Relaxed structures: I222 Ag2BaSnS4(010) on F-43m GaAs(111)B

2 cells of Ag2BaSnS4(010) on 8 of GaAs(111)B, with [001] along [10-1]; the film is strained by +1.1% and −1.2% in the plane and +0.0% along its normal. The learned potential PET-MAD placed the film on the substrate, for up to three pairs of terminations. DFT then relaxed up to 6 Å on each side of the interface, with the rest of the substrate held and the rest of the film rigid, and the same atoms of each slab alone.

The interface (28 Ag, 56 As, 14 Ba, 56 Ga, 56 S and 14 Sn atoms), relaxed in r2SCAN+rVV10:
224
Lattice="7.9899 0 0 0 13.8389 0 0 0 60.48" pbc="T T F"
Ga 3.992 2.481 6.809
Ga 2.153 5.671 6.805
Ga 5.836 5.673 6.809
Ga 7.987 9.4 6.809
Ga 1.841 12.592 6.809
Ga 6.148 12.59 6.805
As 7.987 0.291 6.893
As 1.741 3.31 6.89
As 6.244 3.308 6.891
As 3.992 7.21 6.893
As 2.249 10.227 6.891
As 5.736 10.229 6.89
As 0 6.915 6.953
As 3.995 13.834 6.953
Ga 0.002 0.004 9.374
Ga 3.998 -0.001 9.448
Ga 1.993 3.455 9.371
Ga 5.999 3.454 9.374
Ga 0.003 6.918 9.448
Ga 3.997 6.924 9.374
Ga 2.004 10.374 9.374
Ga 5.988 10.374 9.371
As 1.993 1.155 10.238
As 6.001 1.155 10.239
As 0.002 4.604 10.238
As 3.996 4.611 10.228
As 2.006 8.074 10.239
As 5.988 8.075 10.238
As 0.001 11.53 10.228
As 3.997 11.524 10.238
Ga 1.998 1.153 12.675
Ga 5.992 1.153 12.675
Ga 0 4.613 12.675
Ga 3.995 4.613 12.675
Ga 1.998 8.073 12.675
Ga 5.992 8.073 12.675
Ga 0 11.532 12.675
Ga 3.995 11.532 12.675
As 0 2.307 13.491
As 3.995 2.307 13.491
As 1.998 5.766 13.491
As 5.992 5.766 13.491
As 0 9.226 13.491
As 3.995 9.226 13.491
As 1.998 12.686 13.491
As 5.992 12.686 13.491
Ga 0 2.307 15.937
Ga 3.995 2.307 15.937
Ga 1.998 5.766 15.937
Ga 5.992 5.766 15.937
Ga 0 9.226 15.937
Ga 3.995 9.226 15.937
Ga 1.998 12.686 15.937
Ga 5.992 12.686 15.937
As 0 0 16.752
As 3.995 0 16.752
As 1.998 3.46 16.752
As 5.992 3.46 16.752
As 0 6.919 16.752
As 3.995 6.919 16.752
As 1.998 10.379 16.752
As 5.992 10.379 16.752
Ga 0 0 19.199
Ga 3.995 0 19.199
Ga 1.998 3.46 19.199
Ga 5.992 3.46 19.199
Ga 0 6.919 19.199
Ga 3.995 6.919 19.199
Ga 1.998 10.379 19.199
Ga 5.992 10.379 19.199
As 1.998 1.153 20.014
As 5.992 1.153 20.014
As 0 4.613 20.014
As 3.995 4.613 20.014
As 1.998 8.073 20.014
As 5.992 8.073 20.014
As 0 11.532 20.014
As 3.995 11.532 20.014
Ga 1.998 1.153 22.461
Ga 5.992 1.153 22.461
Ga 0 4.613 22.461
Ga 3.995 4.613 22.461
Ga 1.998 8.073 22.461
Ga 5.992 8.073 22.461
Ga 0 11.532 22.461
Ga 3.995 11.532 22.461
As 3.995 9.226 23.048
As 2.009 5.79 23.133
As 3.993 2.311 23.297
As 7.973 2.302 23.305
As 5.986 5.774 23.304
As 1.998 12.673 23.325
As 5.991 12.668 23.332
As 7.987 9.208 23.397
Ga 4.08 9.266 25.393
Ga 2.055 5.876 25.512
Ga 4.12 2.304 25.788
Ga 7.86 2.326 25.793
Ga 6.043 5.659 25.789
Ga 2.051 12.796 25.843
Ga 5.955 12.745 25.855
Ga 0.016 9.179 25.987
As 2 3.534 26.272
As 4.045 7.024 26.431
As 2.131 10.35 26.488
As 7.985 0.019 26.719
As 4.012 0.069 26.73
As 0.074 6.742 26.695
As 5.884 10.331 26.662
As 5.944 3.481 26.846
Ga 3.82 9.117 28.03
Ga 1.126 4.865 28.066
Ag 0.182 0.095 29.25
S 2.963 12.575 29.32
S 0.008 9.81 29.428
S 0.111 3.305 29.507
S 2.8 5.715 29.55
Ag 2.936 8.1 30.322
Ag 2.786 0.748 30.684
Ba 5.455 4.315 30.727
Sn 1.448 11.273 30.672
Ba 5.48 11.291 30.702
Ag 0.063 7.86 30.818
Sn 1.496 4.373 31.147
S 0.044 13.01 31.659
S 2.959 2.75 32.1
S 2.826 9.845 32.109
S 0.002 5.895 32.234
S 6.82 2.328 32.915
S 4.063 6.413 32.899
S 4.069 13.321 32.944
S 6.791 9.287 32.97
Ba 1.408 0.84 34.269
Sn 5.433 0.926 34.297
Sn 5.422 7.825 34.311
Ba 1.449 7.879 34.35
Ag 3.887 11.264 34.285
Ag 6.862 11.305 34.336
Ag 6.893 4.314 34.382
Ag 3.956 4.413 34.36
S 4.058 2.322 35.701
S 6.79 6.413 35.701
S 4.058 9.242 35.701
S 6.79 13.333 35.701
S 0.051 2.967 36.503
S 2.805 5.768 36.503
S 0.051 9.887 36.503
S 2.805 12.687 36.503
Ag 2.938 0.907 37.881
Ag 7.901 0.913 37.886
Sn 1.428 4.367 37.89
Ba 5.422 4.367 37.894
Ag 2.938 7.826 37.881
Ag 7.901 7.833 37.886
Sn 1.428 11.287 37.89
Ba 5.422 11.287 37.894
S 2.795 2.954 39.274
S 0.063 5.782 39.274
S 2.795 9.873 39.274
S 0.063 12.701 39.274
S 6.8 2.308 40.077
S 4.046 6.427 40.077
S 6.8 9.227 40.077
S 4.046 13.347 40.077
Ba 1.427 0.908 41.467
Sn 5.423 0.907 41.464
Ag 3.906 4.373 41.46
Ag 6.933 4.367 41.455
Ba 1.427 7.827 41.467
Sn 5.423 7.827 41.464
Ag 3.906 11.293 41.46
Ag 6.933 11.286 41.455
S 4.058 2.322 42.848
S 6.79 6.413 42.848
S 4.058 9.242 42.848
S 6.79 13.333 42.848
S 0.051 2.967 43.65
S 2.805 5.768 43.65
S 0.051 9.887 43.65
S 2.805 12.687 43.65
Ag 2.938 0.907 45.028
Ag 7.901 0.913 45.033
Sn 1.428 4.367 45.037
Ba 5.422 4.367 45.041
Ag 2.938 7.826 45.028
Ag 7.901 7.833 45.033
Sn 1.428 11.287 45.037
Ba 5.422 11.287 45.041
S 2.795 2.954 46.421
S 0.063 5.782 46.421
S 2.795 9.873 46.421
S 0.063 12.701 46.421
S 6.8 2.308 47.224
S 4.046 6.427 47.224
S 6.8 9.227 47.224
S 4.046 13.347 47.224
Sn 5.422 0.909 48.608
Ag 6.939 4.339 48.616
Ag 3.905 4.401 48.622
Sn 5.422 7.828 48.608
Ag 3.905 11.32 48.622
Ag 6.939 11.258 48.616
Ba 1.425 0.907 48.652
Ba 1.425 7.827 48.652
S 4.05 2.341 49.967
S 6.79 6.393 49.968
S 4.05 9.261 49.967
S 6.79 13.312 49.968
S 0.072 2.878 50.975
S 2.778 5.856 50.975
S 0.072 9.798 50.975
S 2.778 12.776 50.975
Ba 5.417 4.361 52.103
Ba 5.417 11.28 52.103
Ag 7.964 0.769 52.214
Ag 2.87 1.048 52.212
Ag 7.964 7.689 52.214
Ag 2.87 7.967 52.212
Sn 1.421 4.371 52.375
Sn 1.421 11.29 52.375
S 2.95 3.024 53.628
S 7.88 5.714 53.631
S 2.95 9.943 53.628
S 7.88 12.633 53.631

The strained slab of I222 Ag2BaSnS4(010) alone (28 Ag, 14 Ba, 56 S and 14 Sn atoms), relaxed in r2SCAN+rVV10:
112
Lattice="7.9899 0 0 0 13.8389 0 0 0 38.4" pbc="T T F"
S 7.871 3.012 7.032
S 2.949 5.7 7.034
S 7.871 9.933 7.032
S 2.948 12.62 7.035
Sn 1.414 4.356 8.285
Sn 1.413 11.276 8.286
Ag 2.858 0.76 8.445
Ag 7.956 1.034 8.445
Ag 2.858 7.679 8.445
Ag 7.957 7.953 8.443
Ba 5.409 4.355 8.561
Ba 5.408 11.274 8.562
S 2.765 2.869 9.687
S 0.063 5.847 9.685
S 2.765 9.788 9.687
S 0.062 12.765 9.687
S 6.786 2.325 10.695
S 4.036 6.389 10.692
S 6.785 9.244 10.696
S 4.036 13.309 10.693
Ba 1.414 0.897 12.017
Ag 3.892 4.33 12.034
Ag 6.918 4.382 12.038
Ba 1.413 7.815 12.017
Ag 3.89 11.248 12.032
Ag 6.919 11.302 12.038
Sn 5.41 0.896 12.056
Sn 5.41 7.815 12.056
S 4.045 2.31 13.438
S 6.777 6.401 13.439
S 4.045 9.23 13.438
S 6.777 13.321 13.439
S 0.038 2.956 14.241
S 2.792 5.756 14.241
S 0.038 9.875 14.241
S 2.792 12.675 14.241
Ag 2.925 0.895 15.619
Ag 7.888 0.902 15.624
Sn 1.415 4.355 15.628
Ba 5.409 4.356 15.632
Ag 2.925 7.814 15.619
Ag 7.888 7.821 15.624
Sn 1.415 11.275 15.628
Ba 5.409 11.275 15.632
S 2.782 2.942 17.012
S 0.05 5.77 17.012
S 2.782 9.861 17.012
S 0.05 12.689 17.012
S 6.787 2.296 17.815
S 4.034 6.415 17.815
S 6.787 9.216 17.815
S 4.034 13.335 17.815
Ba 1.414 0.896 19.205
Sn 5.41 0.896 19.202
Ag 3.893 4.361 19.198
Ag 6.92 4.355 19.193
Ba 1.414 7.815 19.205
Sn 5.41 7.815 19.202
Ag 3.893 11.281 19.198
Ag 6.92 11.274 19.193
S 4.045 2.31 20.586
S 6.777 6.401 20.586
S 4.045 9.23 20.586
S 6.777 13.321 20.586
S 0.038 2.956 21.388
S 2.792 5.756 21.388
S 0.038 9.875 21.388
S 2.792 12.675 21.388
Ag 2.925 0.895 22.766
Ag 7.888 0.902 22.771
Sn 1.415 4.355 22.775
Ba 5.409 4.356 22.779
Ag 2.925 7.814 22.766
Ag 7.888 7.821 22.771
Sn 1.415 11.275 22.775
Ba 5.409 11.275 22.779
S 2.782 2.942 24.159
S 0.05 5.77 24.159
S 2.782 9.861 24.159
S 0.05 12.689 24.159
S 6.787 2.296 24.962
S 4.034 6.415 24.962
S 6.787 9.216 24.962
S 4.034 13.335 24.962
Sn 5.409 0.897 26.346
Sn 5.409 7.817 26.346
Ba 1.413 0.896 26.39
Ag 6.926 4.327 26.354
Ag 3.892 4.389 26.36
Ba 1.413 7.815 26.39
Ag 6.926 11.247 26.354
Ag 3.892 11.308 26.36
S 4.037 2.329 27.705
S 6.777 6.381 27.706
S 4.037 9.249 27.705
S 6.777 13.3 27.706
S 0.059 2.866 28.713
S 2.765 5.844 28.713
S 0.059 9.786 28.713
S 2.765 12.764 28.713
Ba 5.404 4.349 29.841
Ba 5.404 11.268 29.841
Ag 7.951 0.758 29.952
Ag 2.857 1.036 29.95
Ag 7.951 7.677 29.952
Ag 2.857 7.955 29.95
Sn 1.408 4.359 30.113
Sn 1.408 11.278 30.113
S 2.937 3.012 31.366
S 7.867 5.702 31.368
S 2.937 9.931 31.366
S 7.867 12.622 31.368

The interface (28 Ag, 56 As, 14 Ba, 56 Ga, 56 S and 14 Sn atoms), relaxed in r2SCAN+rVV10:
224
Lattice="7.9899 0 0 0 13.8389 0 0 0 61.44" pbc="T T F"
As 5.987 5.761 6.793
As 1.992 12.681 6.793
Ga 5.987 3.704 8.351
Ga 4.208 6.794 8.359
Ga 7.767 6.79 8.361
Ga 1.992 10.624 8.351
Ga 0.213 13.713 8.359
Ga 3.772 13.71 8.361
As 5.984 1.148 8.879
As 1.989 8.068 8.879
Ga 1.994 3.463 9.234
Ga 5.989 10.382 9.234
As 1.994 1.129 9.499
As 4.017 4.624 9.502
As 7.96 4.619 9.499
As 5.988 8.049 9.499
As 0.022 11.543 9.502
As 3.965 11.538 9.499
Ga 5.992 1.155 11.597
Ga 1.997 8.075 11.597
Ga 1.997 1.166 11.92
Ga 0.011 4.606 11.92
Ga 3.985 4.607 11.924
Ga 5.992 8.085 11.92
Ga 4.006 11.526 11.92
Ga 7.98 11.526 11.924
As 0 2.307 12.655
As 3.995 2.307 12.655
As 1.998 5.766 12.655
As 5.992 5.766 12.655
As 0 9.226 12.655
As 3.995 9.226 12.655
As 1.998 12.686 12.655
As 5.992 12.686 12.655
Ga 0 2.307 15.101
Ga 3.995 2.307 15.101
Ga 1.998 5.766 15.101
Ga 5.992 5.766 15.101
Ga 0 9.226 15.101
Ga 3.995 9.226 15.101
Ga 1.998 12.686 15.101
Ga 5.992 12.686 15.101
As 0 0 15.917
As 3.995 0 15.917
As 1.998 3.46 15.917
As 5.992 3.46 15.917
As 0 6.919 15.917
As 3.995 6.919 15.917
As 1.998 10.379 15.917
As 5.992 10.379 15.917
Ga 0 0 18.363
Ga 3.995 0 18.363
Ga 1.998 3.46 18.363
Ga 5.992 3.46 18.363
Ga 0 6.919 18.363
Ga 3.995 6.919 18.363
Ga 1.998 10.379 18.363
Ga 5.992 10.379 18.363
As 1.998 1.153 19.178
As 5.992 1.153 19.178
As 0 4.613 19.178
As 3.995 4.613 19.178
As 1.998 8.073 19.178
As 5.992 8.073 19.178
As 0 11.532 19.178
As 3.995 11.532 19.178
Ga 1.998 1.153 21.625
Ga 5.992 1.153 21.625
Ga 0 4.613 21.625
Ga 3.995 4.613 21.625
Ga 1.998 8.073 21.625
Ga 5.992 8.073 21.625
Ga 0 11.532 21.625
Ga 3.995 11.532 21.625
As 0 2.307 22.44
As 3.995 2.307 22.44
As 1.998 5.766 22.44
As 5.992 5.766 22.44
As 0 9.226 22.44
As 3.995 9.226 22.44
As 1.998 12.686 22.44
As 5.992 12.686 22.44
Ga 6.009 12.636 24.848
Ga 0.06 2.275 24.901
Ga 3.953 2.356 24.894
Ga 2.002 5.723 24.888
Ga 5.953 5.8 24.86
Ga 3.968 9.254 24.921
Ga 7.961 9.316 24.931
Ga 2.026 12.64 24.878
As 4.028 0.026 25.524
As 6.032 3.488 25.648
As 7.985 6.924 25.574
As 3.956 6.906 25.69
As 0.038 13.799 25.657
As 1.974 3.457 25.897
As 1.99 10.369 25.861
As 5.924 10.411 25.856
Ga 7.871 7.158 27.947
Ga 4.341 13.591 27.882
Ga 5.773 3.421 28.045
Ga 3.859 6.753 28.125
Ga 0.421 13.644 28.073
Ga 5.494 11.398 28.199
Ga 2.298 3.018 28.399
Ga 1.812 10.123 28.384
As 6.323 1.14 28.511
As 5.819 8.13 28.695
As 2.433 0.702 29.132
As 1.838 7.71 29.183
As 7.87 11.54 29.18
As 4.077 4.561 29.273
S 3.694 10.746 29.589
S 0.522 3.804 30.08
S 5.814 0.828 30.693
S 5.963 7.604 30.878
Ag 0.749 6.048 31.201
Ag 5.478 5.253 31.44
Ag 5.942 12.252 31.447
Ag 0.805 12.58 31.372
Sn 7.505 2.28 31.768
Sn 7.713 9.299 31.823
Ba 3.344 2.292 32
Ba 3.334 8.957 32.095
S 0.822 0.685 32.973
S 6.084 3.581 33.163
S 5.96 10.506 33.182
S 0.708 7.473 33.265
S 1.871 11.186 33.887
S 4.688 0.124 33.951
S 1.884 4.171 33.981
S 4.74 6.931 34.004
Sn 3.274 5.599 35.338
Ag 4.867 9.032 35.347
Ag 1.69 9.09 35.302
Sn 3.301 12.526 35.307
Ba 7.27 12.523 35.303
Ag 4.812 2.113 35.4
Ag 1.813 2.155 35.385
Ba 7.314 5.611 35.366
S 1.921 0.092 36.718
S 4.654 4.183 36.718
S 1.921 7.012 36.718
S 4.654 11.103 36.718
S 5.905 0.738 37.52
S 0.668 3.538 37.52
S 5.905 7.657 37.52
S 0.668 10.458 37.52
Ba 3.286 2.138 38.911
Sn 7.282 2.137 38.907
Ag 0.802 5.597 38.898
Ag 5.764 5.603 38.904
Ba 3.286 9.057 38.911
Sn 7.282 9.057 38.907
Ag 0.802 12.516 38.898
Ag 5.764 12.523 38.904
S 0.659 0.724 40.292
S 5.916 3.552 40.291
S 0.659 7.643 40.292
S 5.916 10.472 40.291
S 4.663 0.078 41.094
S 1.91 4.198 41.094
S 4.663 6.998 41.094
S 1.91 11.117 41.094
Ag 1.769 2.143 42.477
Ag 4.797 2.137 42.472
Sn 3.287 5.597 42.481
Ba 7.281 5.598 42.484
Ag 1.769 9.063 42.477
Ag 4.797 9.056 42.472
Sn 3.287 12.517 42.481
Ba 7.281 12.517 42.484
S 1.921 0.092 43.865
S 4.654 4.183 43.865
S 1.921 7.012 43.865
S 4.654 11.103 43.865
S 5.905 0.738 44.668
S 0.668 3.538 44.668
S 5.905 7.657 44.668
S 0.668 10.458 44.668
Ag 0.802 5.597 46.046
Ag 0.802 12.516 46.046
Ba 3.286 2.138 46.058
Sn 7.282 2.137 46.055
Ag 5.764 5.603 46.051
Ba 3.286 9.057 46.058
Sn 7.282 9.057 46.055
Ag 5.764 12.523 46.051
S 0.659 0.724 47.439
S 5.916 3.552 47.438
S 0.659 7.643 47.439
S 5.916 10.472 47.438
S 4.663 0.078 48.241
S 1.91 4.198 48.241
S 4.663 6.998 48.241
S 1.91 11.117 48.241
Ag 4.803 2.109 49.634
Ag 1.769 2.171 49.64
Sn 3.286 5.599 49.625
Ag 4.803 9.029 49.634
Ag 1.769 9.091 49.64
Sn 3.286 12.518 49.625
Ba 7.279 5.597 49.669
Ba 7.279 12.517 49.669
S 1.914 0.112 50.984
S 4.654 4.163 50.985
S 1.914 7.031 50.984
S 4.654 11.082 50.985
S 5.925 0.648 51.993
S 0.642 3.627 51.993
S 5.925 7.568 51.993
S 0.642 10.546 51.993
Ba 3.281 2.131 53.12
Ba 3.281 9.05 53.12
Ag 5.828 5.459 53.232
Ag 0.733 5.737 53.23
Ag 5.828 12.379 53.232
Ag 0.733 12.657 53.23
Sn 7.274 2.141 53.392
Sn 7.274 9.06 53.392
S 0.814 0.794 54.645
S 5.744 3.484 54.648
S 0.814 7.713 54.645
S 5.744 10.404 54.648
